Relaxed structures: Cmcm ZrSi2(001) on Pnma YCuS2(101)

4 cells of ZrSi2(001) on 2 of YCuS2(101), with [110] along [010]; the film is strained by +4.2% and +2.2% in the plane and −1.8% along its normal. The learned potential PET-MAD placed the film on the substrate, for up to three pairs of terminations. DFT then relaxed up to 6 Å on each side of the interface, with the rest of the substrate held and the rest of the film rigid, and the same atoms of each slab alone.

The interface (32 Cu, 64 S, 56 Si, 32 Y and 28 Zr atoms), relaxed in r2SCAN+rVV10:
212
Lattice="-7.8602 0 0 -3.9301 -14.775 0 0 0 48" pbc="T T F"
S -4.918 -1.232 6.686
S -0.988 -1.232 6.686
Cu -8.851 -13.892 7.328
Cu -4.921 -13.892 7.328
S -8.845 -6.756 7.63
S -4.915 -6.756 7.63
Cu -6.882 -5.595 7.726
Cu -2.952 -5.595 7.726
S -10.814 -13.029 8.143
S -6.884 -13.029 8.143
Y -6.883 -1.102 8.382
Y -2.953 -1.102 8.382
Y -6.879 -8.403 8.736
Y -2.949 -8.403 8.736
S -6.878 -3.786 9.021
S -2.948 -3.786 9.021
S -8.843 -9.974 9.486
S -4.913 -9.974 9.486
Y -8.849 -12.702 10.075
Y -4.918 -12.702 10.075
Y -8.843 -5.178 10.104
Y -4.913 -5.178 10.104
S -4.915 -0.648 10.475
S -0.985 -0.648 10.475
S -6.878 -7.02 10.977
S -2.948 -7.02 10.977
Cu -8.839 -8.466 11.211
Cu -4.909 -8.466 11.211
Cu -10.809 -14.749 11.654
Cu -6.878 -14.749 11.654
S -10.814 -12.45 11.857
S -6.884 -12.45 11.857
S -8.843 -3.985 12.462
S -4.913 -3.985 12.462
Cu -4.913 -1.705 12.577
Cu -0.983 -1.705 12.577
Cu -6.878 -7.972 13.098
Cu -2.948 -7.972 13.098
S -8.843 -9.337 13.35
S -4.913 -9.337 13.35
S -6.878 -1.018 13.783
S -2.948 -1.018 13.783
Y -10.808 -11.137 14.185
Y -6.878 -11.137 14.185
Y -6.878 -3.773 14.236
Y -2.948 -3.773 14.236
S -6.878 -6.415 14.767
S -2.948 -6.415 14.767
S -8.843 -12.63 15.167
S -4.913 -12.63 15.167
Y -8.843 -7.908 15.749
Y -4.913 -7.908 15.749
Y -4.913 -0.497 15.698
Y -0.983 -0.497 15.698
S -4.913 -3.252 16.151
S -0.983 -3.252 16.151
S -6.878 -9.708 16.584
S -2.948 -9.708 16.584
Cu -8.843 -11.073 16.836
Cu -4.913 -11.073 16.836
Cu -6.878 -2.565 17.357
Cu -2.948 -2.565 17.357
S -6.878 -0.285 17.472
S -2.948 -0.285 17.472
S -8.843 -6.612 18.111
S -4.913 -6.612 18.111
Cu -8.843 -4.332 18.225
Cu -4.913 -4.332 18.225
Cu -6.878 -10.598 18.747
Cu -2.948 -10.598 18.747
S -8.843 -11.964 18.998
S -4.913 -11.964 18.998
S -6.878 -3.644 19.432
S -2.948 -3.644 19.432
Y -10.808 -13.763 19.834
Y -6.878 -13.763 19.834
Y -6.878 -6.399 19.885
Y -2.948 -6.399 19.885
S -6.878 -9.041 20.416
S -2.948 -9.041 20.416
S -4.913 -0.482 20.815
S -0.983 -0.482 20.815
Y -4.913 -3.123 21.346
Y -0.983 -3.123 21.346
Y -8.843 -10.534 21.397
Y -4.913 -10.534 21.397
S -8.843 -5.878 21.799
S -4.913 -5.878 21.799
S -10.808 -12.334 22.233
S -6.878 -12.334 22.233
Cu -8.843 -13.699 22.485
Cu -4.913 -13.699 22.485
Cu -6.878 -5.191 23.006
Cu -2.948 -5.191 23.006
S -6.878 -2.911 23.12
S -2.948 -2.911 23.12
S -8.91 -9.291 23.77
S -5.002 -9.317 23.784
Cu -8.931 -7.018 23.808
Cu -5.021 -7.043 23.809
Cu -10.694 -13.12 24.507
Cu -6.797 -13.129 24.465
S -8.746 -14.517 24.681
S -4.828 -14.453 24.713
S -6.957 -6.315 24.993
S -3.066 -6.329 24.991
Y -6.828 -1.519 25.363
Y -2.844 -1.554 25.496
Y -6.978 -9.069 25.581
Y -3.012 -9.114 25.562
S -10.616 -11.688 26.346
S -6.773 -11.671 26.267
S -4.918 -3.073 26.418
S -0.867 -3.088 26.458
Y -8.974 -5.766 26.732
Y -5.024 -5.718 26.831
Y -8.641 -13.331 27.188
S -4.994 -8.411 27.293
Y -4.796 -13.125 27.358
S -8.944 -8.395 27.424
S -6.8 -0.267 27.787
S -2.713 -0.236 27.806
Cu -5.865 -2.321 28.34
Cu -0.914 -1.783 28.354
Cu -3.08 -7.813 28.507
S -3.023 -5.429 28.555
S -7.09 -5.665 28.698
Cu -5.445 -8.528 29.511
Si -7.068 -10.114 30.2
Si -8.081 -13.695 30.267
Zr -8.616 -7.708 30.342
Si -4.327 -12.632 30.407
Si -5.775 -6.316 30.415
Si -4.974 -2.689 30.369
Zr -6.665 -0.294 30.393
Zr -9.593 -11.339 30.503
Si -3.288 -8.99 30.538
Zr -7.631 -3.869 30.521
Si -1.387 -1.621 30.581
Si -2.324 -5.306 30.673
Si -4.898 -14.45 32.059
Zr -6.566 -12.122 32.103
Si -3.941 -10.842 32.112
Zr -3.614 -1.001 32.115
Si -9.392 -13.387 32.2
Si -8.293 -9.698 32.175
Zr -5.56 -8.483 32.191
Si -2.935 -7.174 32.159
Si -7.39 -6.03 32.172
Zr -4.563 -4.701 32.214
Si -1.963 -3.352 32.188
Si -6.387 -2.273 32.226
Si -7.832 -13.747 33.971
Si -4.416 -12.647 33.984
Zr -9.664 -11.328 33.974
Si -6.845 -10.091 34.001
Si -3.414 -8.974 34.022
Zr -8.667 -7.651 33.995
Si -5.879 -6.371 33.979
Si -2.425 -5.275 34.006
Zr -7.691 -3.955 33.99
Si -4.869 -2.647 34.005
Si -1.454 -1.546 33.992
Zr -6.714 -0.233 34.011
Si -4.912 -14.496 35.803
Si -9.355 -13.387 35.8
Zr -6.529 -12.115 35.8
Si -3.929 -10.802 35.803
Si -8.373 -9.693 35.8
Zr -5.546 -8.421 35.8
Si -2.947 -7.108 35.803
Si -7.39 -5.999 35.8
Zr -4.564 -4.728 35.8
Si -1.964 -3.415 35.803
Si -6.407 -2.306 35.8
Zr -3.581 -1.034 35.8
Si -7.785 -13.767 37.606
Si -4.417 -12.643 37.564
Zr -9.673 -11.332 37.574
Si -6.802 -10.073 37.606
Si -3.435 -8.949 37.564
Zr -8.69 -7.638 37.574
Si -5.819 -6.379 37.606
Si -2.452 -5.255 37.564
Zr -7.708 -3.944 37.574
Si -4.837 -2.686 37.606
Si -1.47 -1.561 37.564
Zr -6.725 -0.251 37.574
Si -4.919 -14.492 39.426
Si -9.324 -13.395 39.364
Si -3.937 -10.798 39.426
Si -8.341 -9.701 39.364
Si -2.954 -7.105 39.426
Si -7.359 -6.008 39.364
Si -1.972 -3.411 39.426
Si -6.376 -2.314 39.364
Zr -6.567 -12.109 39.491
Zr -5.584 -8.415 39.491
Zr -4.601 -4.721 39.491
Zr -3.619 -1.028 39.491
Si -4.287 -12.677 41.015
Si -3.304 -8.983 41.015
Si -2.322 -5.289 41.015
Si -1.339 -1.595 41.015
Zr -9.631 -11.344 41.084
Zr -8.648 -7.65 41.084
Zr -7.665 -3.956 41.084
Zr -6.683 -0.262 41.084
Si -8.153 -13.694 41.366
Si -7.17 -10 41.366
Si -6.188 -6.306 41.366
Si -5.205 -2.612 41.366

The strained slab of Cmcm ZrSi2(001) alone (56 Si and 28 Zr atoms), relaxed in r2SCAN+rVV10:
84
Lattice="-7.8602 0 0 -3.9301 -14.775 0 0 0 25.6" pbc="T T F"
Si -8.125 -13.702 7.264
Si -7.143 -10.008 7.265
Si -6.16 -6.314 7.265
Si -5.178 -2.62 7.265
Si -4.292 -12.673 7.522
Zr -9.593 -11.347 7.502
Si -3.309 -8.979 7.522
Zr -8.611 -7.654 7.502
Si -2.327 -5.285 7.522
Zr -7.628 -3.96 7.502
Si -1.344 -1.592 7.522
Zr -6.646 -0.266 7.502
Si -4.917 -14.485 9.11
Zr -6.562 -12.107 9.095
Si -3.935 -10.791 9.11
Zr -5.58 -8.413 9.095
Si -2.952 -7.098 9.11
Zr -4.597 -4.72 9.095
Si -1.97 -3.404 9.11
Zr -3.615 -1.026 9.095
Si -9.351 -13.387 9.229
Si -8.369 -9.693 9.229
Si -7.386 -5.999 9.229
Si -6.404 -2.306 9.229
Si -7.806 -13.763 10.976
Si -4.392 -12.647 10.983
Zr -9.643 -11.331 11.014
Si -6.824 -10.069 10.976
Si -3.41 -8.954 10.983
Zr -8.66 -7.637 11.014
Si -5.841 -6.375 10.976
Si -2.427 -5.26 10.983
Zr -7.678 -3.943 11.014
Si -4.859 -2.682 10.976
Si -1.445 -1.566 10.983
Zr -6.695 -0.249 11.014
Si -4.894 -14.496 12.803
Si -9.338 -13.387 12.801
Zr -6.511 -12.115 12.801
Si -3.912 -10.802 12.803
Si -8.355 -9.693 12.801
Zr -5.529 -8.421 12.801
Si -2.929 -7.108 12.803
Si -7.373 -5.999 12.801
Zr -4.546 -4.727 12.801
Si -1.947 -3.414 12.803
Si -6.39 -2.305 12.801
Zr -3.564 -1.034 12.801
Si -7.767 -13.767 14.607
Si -4.4 -12.642 14.565
Zr -9.655 -11.332 14.575
Si -6.785 -10.073 14.607
Si -3.417 -8.949 14.565
Zr -8.673 -7.638 14.575
Si -5.802 -6.379 14.607
Si -2.435 -5.255 14.565
Zr -7.69 -3.944 14.575
Si -4.82 -2.685 14.607
Si -1.452 -1.561 14.565
Zr -6.708 -0.25 14.575
Si -4.902 -14.492 16.427
Si -9.307 -13.395 16.365
Si -3.919 -10.798 16.427
Si -8.324 -9.701 16.365
Si -2.937 -7.104 16.427
Si -7.342 -6.007 16.365
Si -1.954 -3.411 16.427
Si -6.359 -2.314 16.365
Zr -6.549 -12.109 16.491
Zr -5.567 -8.415 16.491
Zr -4.584 -4.721 16.491
Zr -3.602 -1.028 16.491
Si -4.269 -12.677 18.015
Si -3.287 -8.983 18.015
Si -2.304 -5.289 18.015
Si -1.322 -1.595 18.015
Zr -9.613 -11.343 18.085
Zr -8.631 -7.65 18.085
Zr -7.648 -3.956 18.085
Zr -6.666 -0.262 18.085
Si -8.136 -13.693 18.366
Si -7.153 -10 18.366
Si -6.17 -6.306 18.366
Si -5.188 -2.612 18.366
